Relaxed structures: P63/mmc NbSe2(0001) on I222 Ag2BaSnS4(001)

14 cells of NbSe2(0001) on 3 of Ag2BaSnS4(001), with [11-20] along [100]; the film is strained by +4.9% and −3.9% in the plane and +0.0% along its normal. The learned potential PET-MAD placed the film on the substrate, for up to three pairs of terminations. DFT then relaxed up to 6 Å on each side of the interface, with the rest of the substrate held and the rest of the film rigid, and the same atoms of each slab alone.

The interface (36 Ag, 18 Ba, 28 Nb, 72 S, 56 Se and 18 Sn atoms), relaxed in r2SCAN+rVV10:
228
Lattice="6.8451 0 0 0 21.4506 0 0 0 50.4" pbc="T T F"
S 4.918 1.414 7.534
S 1.908 5.763 7.533
S 4.918 8.564 7.534
S 1.908 12.914 7.533
S 4.918 15.714 7.534
S 1.908 20.064 7.533
Ag 6.836 0.015 7.603
Ag 6.836 7.165 7.603
Ag 6.836 14.316 7.603
Sn 3.416 0.009 8.78
Sn 3.416 7.159 8.78
Sn 3.416 14.31 8.78
Ba 0.001 3.582 9.043
Ba 0.001 10.732 9.043
Ba 0.001 17.882 9.043
S 2.076 1.412 10.249
S 4.763 5.752 10.237
S 2.076 8.562 10.249
S 4.763 12.902 10.237
S 2.076 15.713 10.249
S 4.763 20.053 10.237
Ag 6.844 0.006 10.559
Ag 6.844 7.156 10.559
Ag 6.844 14.306 10.559
Ag 3.42 3.58 11.37
Ag 3.42 10.731 11.37
Ag 3.42 17.881 11.37
S 5.463 2.164 11.595
S 1.377 4.994 11.597
S 5.463 9.314 11.595
S 1.377 12.144 11.597
S 5.463 16.464 11.595
S 1.377 19.294 11.597
Ba 3.423 0 12.953
Sn 0 3.575 12.953
Ba 3.423 7.15 12.953
Sn 0 10.725 12.953
Ba 3.423 14.3 12.953
Sn 0 17.875 12.953
S 1.39 2.184 14.332
S 5.455 4.966 14.332
S 1.39 9.334 14.332
S 5.455 12.117 14.332
S 1.39 16.484 14.332
S 5.455 19.267 14.332
Ag 3.423 3.575 14.477
Ag 3.423 10.725 14.477
Ag 3.423 17.875 14.477
Ag 0 0 15.475
Ag 0 7.15 15.475
Ag 0 14.3 15.475
S 4.813 1.391 15.619
S 2.032 5.759 15.619
S 4.813 8.541 15.619
S 2.032 12.909 15.619
S 4.813 15.692 15.619
S 2.032 20.059 15.619
Sn 3.423 0 16.998
Ba 0 3.575 16.998
Sn 3.423 7.15 16.998
Ba 0 10.725 16.998
Sn 3.423 14.3 16.998
Ba 0 17.875 16.998
S 2.032 1.391 18.377
S 4.813 5.759 18.377
S 2.032 8.541 18.377
S 4.813 12.909 18.377
S 2.032 15.692 18.377
S 4.813 20.059 18.377
Ag 0 0 18.521
Ag 0 7.15 18.521
Ag 0 14.3 18.521
Ag 3.423 3.575 19.519
Ag 3.423 10.725 19.519
Ag 3.423 17.875 19.519
S 5.455 2.184 19.664
S 1.39 4.966 19.664
S 5.455 9.334 19.664
S 1.39 12.117 19.664
S 5.455 16.484 19.664
S 1.39 19.267 19.664
Ba 3.423 0 21.043
Sn 0 3.575 21.043
Ba 3.423 7.15 21.043
Sn 0 10.725 21.043
Ba 3.423 14.3 21.043
Sn 0 17.875 21.043
S 1.39 2.184 22.422
S 5.455 4.966 22.422
S 1.39 9.334 22.422
S 5.455 12.117 22.422
S 1.39 16.484 22.422
S 5.455 19.267 22.422
Ag 3.423 3.575 22.566
Ag 3.423 10.725 22.566
Ag 3.423 17.875 22.566
Ag 0 0 23.564
Ag 0 7.15 23.564
Ag 0 14.3 23.564
S 4.813 1.391 23.709
S 2.032 5.759 23.709
S 4.813 8.541 23.709
S 2.032 12.909 23.709
S 4.813 15.692 23.709
S 2.032 20.059 23.709
Sn 3.423 0 25.087
Ba 0 3.575 25.087
Sn 3.423 7.15 25.087
Ba 0 10.725 25.087
Sn 3.423 14.3 25.087
Ba 0 17.875 25.087
S 4.815 5.75 26.441
S 2.043 8.562 26.443
S 4.8 12.882 26.439
S 2.031 15.699 26.442
S 2.046 1.402 26.458
S 4.8 20.052 26.459
Ag -0.001 0.002 26.649
Ag 0.007 7.153 26.641
Ag 6.839 14.291 26.642
Ag 3.457 3.568 27.541
Ag 3.417 10.725 27.569
Ag 3.4 17.876 27.558
S 1.411 4.996 27.7
S 5.467 9.307 27.733
S 1.367 12.14 27.741
S 5.446 16.445 27.701
S 5.499 2.156 27.791
S 1.355 19.293 27.77
Ba 3.423 14.278 29.042
Ba 3.415 -0.001 29.087
Ba 3.423 7.164 29.052
Sn 6.819 17.836 29.146
Sn 0.046 3.612 29.158
Sn 6.838 10.72 29.159
S 1.449 16.387 30.333
S 1.546 2.259 30.436
S 5.429 5.07 30.352
S 1.469 9.296 30.378
S 5.356 12.138 30.377
S 5.324 19.215 30.4
Ag 3.486 3.663 30.521
Ag 3.408 10.715 30.547
Ag 3.393 17.796 30.543
Se 2.168 7.811 33.349
Se 5.566 7.822 33.299
Se 1.662 13.992 33.299
Se 5.076 13.99 33.313
Se 2.671 1.687 33.444
Se 6.056 1.706 33.394
Se 4.069 4.747 33.427
Se 0.69 4.77 33.378
Se 0.202 10.919 33.352
Se 3.607 10.899 33.391
Se 3.154 17.073 33.415
Se 6.544 17.062 33.387
Se 1.17 20.124 33.356
Se 4.574 20.131 33.439
Nb 5.881 3.74 35.043
Nb 0.458 6.828 35.003
Nb 3.939 6.83 35.032
Nb 1.923 9.824 35.01
Nb 5.408 9.824 34.994
Nb 3.417 12.993 34.993
Nb 6.841 12.963 34.979
Nb 1.46 15.979 35.009
Nb 4.9 15.962 35.037
Nb 6.383 19.095 35.043
Nb 0.963 0.677 35.063
Nb 4.421 0.681 35.118
Nb 2.412 3.708 35.084
Nb 2.897 19.092 35.07
Se 0.19 10.925 36.645
Se 3.621 10.903 36.616
Se 2.634 1.701 36.742
Se 6.079 1.731 36.732
Se 0.668 4.816 36.694
Se 4.099 4.779 36.687
Se 2.147 7.831 36.669
Se 5.577 7.846 36.688
Se 5.084 13.942 36.673
Se 1.653 13.965 36.652
Se 3.132 17.021 36.672
Se 6.559 17.027 36.674
Se 1.16 20.109 36.724
Se 4.593 20.073 36.725
Se 0.958 2.78 39.701
Se 4.381 2.78 39.701
Se 2.425 5.844 39.701
Se 5.848 5.844 39.701
Se 0.469 8.909 39.701
Se 3.892 8.909 39.701
Se 1.936 11.973 39.701
Se 5.359 11.973 39.701
Se 3.403 15.037 39.701
Se 6.826 15.037 39.701
Se 1.447 18.102 39.701
Se 4.87 18.102 39.701
Se 2.914 21.166 39.701
Se 6.337 21.166 39.701
Nb 1.158 0.753 41.34
Nb 4.581 0.753 41.34
Nb 2.625 3.818 41.34
Nb 6.047 3.818 41.34
Nb 0.669 6.882 41.34
Nb 4.092 6.882 41.34
Nb 2.136 9.947 41.34
Nb 5.559 9.947 41.34
Nb 0.18 13.011 41.34
Nb 3.603 13.011 41.34
Nb 1.647 16.075 41.34
Nb 5.069 16.075 41.34
Nb 3.114 19.14 41.34
Nb 6.536 19.14 41.34
Se 0.958 2.777 42.999
Se 4.381 2.777 42.999
Se 2.425 5.841 42.999
Se 5.848 5.841 42.999
Se 0.469 8.905 42.999
Se 3.892 8.905 42.999
Se 1.936 11.97 42.999
Se 5.359 11.97 42.999
Se 3.403 15.034 42.999
Se 6.825 15.034 42.999
Se 1.447 18.099 42.999
Se 4.87 18.099 42.999
Se 2.914 21.163 42.999
Se 6.337 21.163 42.999

The strained slab of P63/mmc NbSe2(0001) alone (28 Nb and 56 Se atoms), relaxed in r2SCAN+rVV10:
84
Lattice="6.8451 0 0 0 21.4506 0 0 0 23.04" pbc="T T F"
Se 2.627 1.716 6.711
Se 6.049 1.716 6.711
Se 0.671 4.78 6.711
Se 4.094 4.78 6.711
Se 2.138 7.845 6.711
Se 5.561 7.845 6.711
Se 0.182 10.909 6.711
Se 3.605 10.909 6.711
Se 1.649 13.973 6.711
Se 5.072 13.973 6.711
Se 3.116 17.038 6.711
Se 6.538 17.038 6.711
Se 1.16 20.102 6.711
Se 4.583 20.102 6.711
Nb 0.963 0.68 8.377
Nb 4.386 0.68 8.377
Nb 2.43 3.744 8.377
Nb 5.853 3.744 8.377
Nb 0.474 6.808 8.377
Nb 3.897 6.808 8.377
Nb 1.941 9.873 8.377
Nb 5.364 9.873 8.377
Nb 3.408 12.937 8.377
Nb 6.831 12.937 8.377
Nb 1.452 16.002 8.377
Nb 4.875 16.002 8.377
Nb 2.919 19.066 8.377
Nb 6.342 19.066 8.377
Se 2.622 1.705 10.028
Se 6.044 1.705 10.028
Se 0.666 4.769 10.028
Se 4.089 4.769 10.028
Se 2.133 7.834 10.028
Se 5.555 7.834 10.028
Se 0.177 10.898 10.028
Se 3.6 10.898 10.028
Se 1.644 13.962 10.028
Se 5.066 13.962 10.028
Se 3.111 17.027 10.028
Se 6.533 17.027 10.028
Se 1.155 20.091 10.028
Se 4.577 20.091 10.028
Se 0.915 2.768 12.982
Se 4.338 2.768 12.982
Se 2.382 5.832 12.982
Se 5.804 5.832 12.982
Se 0.426 8.897 12.982
Se 3.849 8.897 12.982
Se 1.893 11.961 12.982
Se 5.316 11.961 12.982
Se 3.36 15.026 12.982
Se 6.782 15.026 12.982
Se 1.404 18.09 12.982
Se 4.827 18.09 12.982
Se 2.871 21.154 12.982
Se 6.293 21.154 12.982
Nb 1.115 0.742 14.621
Nb 4.537 0.742 14.621
Nb 2.582 3.806 14.621
Nb 6.004 3.806 14.621
Nb 0.626 6.871 14.621
Nb 4.048 6.871 14.621
Nb 2.093 9.935 14.621
Nb 5.515 9.935 14.621
Nb 0.137 12.999 14.621
Nb 3.559 12.999 14.621
Nb 1.604 16.064 14.621
Nb 5.026 16.064 14.621
Nb 3.071 19.128 14.621
Nb 6.493 19.128 14.621
Se 0.915 2.765 16.279
Se 4.338 2.765 16.279
Se 2.382 5.83 16.279
Se 5.804 5.83 16.279
Se 0.426 8.894 16.279
Se 3.849 8.894 16.279
Se 1.893 11.958 16.279
Se 5.315 11.958 16.279
Se 3.36 15.023 16.279
Se 6.782 15.023 16.279
Se 1.404 18.087 16.279
Se 4.826 18.087 16.279
Se 2.871 21.151 16.279
Se 6.293 21.151 16.279
